Relaxed crystal structures

CaLaAl3O7 (P21), relaxed in HSE06:
{"group": "P2_1", "cell": {"a": 5.164, "b": 7.802, "c": 7.795, "beta": 90.27}, "sites": [["Ca", "2a", 0.0224, 0, 0.4202], ["La", "2a", 0.005, 0.6765, 0.0956], ["Al", "2a", 0.4642, 0.1939, 0.6002], ["Al", "2a", 0.4579, 0.4808, 0.8861], ["Al", "2a", 0.5009, 0.8361, 0.7575], ["O", "2a", 0.2072, 0.9732, 0.1043], ["O", "2a", 0.2006, 0.6921, 0.3861], ["O", "2a", 0.3117, 1.0041, 0.6735], ["O", "2a", 0.2969, 0.4146, 0.0767], ["O", "2a", 0.3204, 0.2319, 0.4006], ["O", "2a", 0.3076, 0.6799, 0.8555], ["O", "2a", 0.3175, 0.3485, 0.7319]]}

Sr2LaAlO5 (Fmmm), relaxed in HSE06:
{"group": "Fmmm", "cell": {"a": 9.661, "b": 9.621, "c": 11.076}, "sites": [["La", "8g", 0.1808, 0, 0], ["Sr", "8h", 0, 0.3238, 0], ["Sr", "8f", 0.25, 0.25, 0.25], ["Al", "8i", 0, 0, 0.2513], ["O", "8e", 0.25, 0.25, 0], ["O", "16m", 0, 0.1371, 0.1473], ["O", "16n", 0.1422, 0, 0.3507]]}

Sr2LaAlO5 (Ima2), relaxed in HSE06:
{"group": "Ima2", "cell": {"a": 11.081, "b": 6.842, "c": 6.832}, "sites": [["La", "4b", 0.25, 0.1748, 0.68], ["Sr", "4b", 0.25, 0.82, 0.3222], ["Sr", "4a", 0, 0, -0.0066], ["Al", "4a", 0, 0, 0.4983], ["O", "4b", 0.25, 0.0185, 1.0009], ["O", "8c", 0.0983, 0.1485, 0.3601], ["O", "8c", 0.1049, 0.8724, 0.6408]]}

BaSrLaAlO5 (Ima2), relaxed in HSE06:
{"group": "Ima2", "cell": {"a": 11.191, "b": 6.94, "c": 6.932}, "sites": [["La", "4b", 0.25, 0.1756, 0.679], ["Sr", "4b", 0.25, 0.819, 0.3182], ["Ba", "4a", 0, 0, -0.0028], ["Al", "4a", 0, 0, 0.4961], ["O", "4b", 0.25, 0.0225, 0.9971], ["O", "8c", 0.1009, 0.143, 0.36], ["O", "8c", 0.106, 0.8736, 0.6342]]}

Sr2LaAlO5 (Pbcm), relaxed in HSE06:
{"group": "Pbcm", "cell": {"a": 6.841, "b": 6.837, "c": 11.075}, "sites": [["La", "4d", 0.9261, 0.9325, 0.25], ["Sr", "4d", 0.5696, 0.5748, 0.25], ["Sr", "4c", 0.7387, 0.25, 0], ["Al", "4c", 0.2434, 0.25, 0], ["O", "4d", 0.7625, 0.2546, 0.25], ["O", "8e", 0.8992, 0.6172, 0.1037], ["O", "8e", 0.6215, 0.8963, 0.0995]]}

Sr2LaAlO5 (P21/c), relaxed in HSE06:
{"group": "P2_1/c", "cell": {"a": 6.947, "b": 6.93, "c": 10.998, "beta": 90.06}, "sites": [["La", "4e", 0.9323, 0.9385, 0.2474], ["Sr", "4e", 0.5631, 0.5674, 0.2532], ["Sr", "4e", 0.7369, 0.2648, 1.0114], ["Al", "4e", 0.7586, 0.7515, -0.0001], ["O", "4e", 0.7651, 0.2562, 0.2847], ["O", "4e", 0.8595, 0.5923, 0.108], ["O", "4e", 0.6578, 0.9262, 0.0964], ["O", "4e", 0.932, 0.8413, 0.8975], ["O", "4e", 0.6003, 0.6363, 0.8984]]}

CaLaAl3S7 (P21), relaxed in HSE06:
{"group": "P2_1", "cell": {"a": 6.232, "b": 9.527, "c": 9.585, "beta": 88.94}, "sites": [["Ca", "2a", 0.0402, 0, 0.4207], ["La", "2a", -0.0031, 0.7009, 0.1022], ["Al", "2a", 0.4625, 0.2078, 0.6008], ["Al", "2a", 0.452, 0.5017, 0.8981], ["Al", "2a", 0.5076, 0.8525, 0.7594], ["S", "2a", 0.1957, 0.9956, 0.1069], ["S", "2a", 0.1864, 0.7078, 0.3891], ["S", "2a", 0.2808, 0.018, 0.6835], ["S", "2a", 0.2524, 0.4264, 0.0849], ["S", "2a", 0.2863, 0.2523, 0.4034], ["S", "2a", 0.2797, 0.704, 0.8613], ["S", "2a", 0.2988, 0.3765, 0.7286]]}

BaSrLaAlS5 (Ima2), relaxed in HSE06:
{"group": "Ima2", "cell": {"a": 13.498, "b": 8.107, "c": 8.058}, "sites": [["La", "4b", 0.25, 0.1631, 0.665], ["Sr", "4b", 0.25, 0.8355, 0.3367], ["Ba", "4a", 0, 0, -0.0002], ["Al", "4a", 0, 0, 0.5014], ["S", "4b", 0.25, 0.0153, 1.0003], ["S", "8c", 0.1061, 0.1533, 0.3562], ["S", "8c", 0.1098, 0.8616, 0.65]]}

BaSrLaAlO5 (Pbcm), relaxed in HSE06:
{"group": "Pbcm", "cell": {"a": 6.942, "b": 6.936, "c": 11.186}, "sites": [["La", "4d", 0.9281, 0.9324, 0.25], ["Sr", "4d", 0.5686, 0.572, 0.25], ["Ba", "4c", 0.7394, 0.25, 0], ["Al", "4c", 0.2425, 0.25, 0], ["O", "4d", 0.7662, 0.2524, 0.25], ["O", "8e", 0.8957, 0.6175, 0.1046], ["O", "8e", 0.625, 0.8902, 0.1023]]}

BaSrLaAlO5 (P4/nmm), relaxed in HSE06:
{"group": "P4/nmm", "origin": 2, "cell": {"a": 5.381, "c": 8.945}, "sites": [["La", "2c", 0.25, 0.25, 0.1905], ["Ba", "2c", 0.25, 0.25, 0.7837], ["Sr", "2b", 0.75, 0.25, 0.5], ["Al", "2a", 0.75, 0.25, 0], ["O", "4d", 0, 0, 0], ["O", "4f", 0.75, 0.25, 0.2242], ["O", "2c", 0.25, 0.25, 0.4636]]}
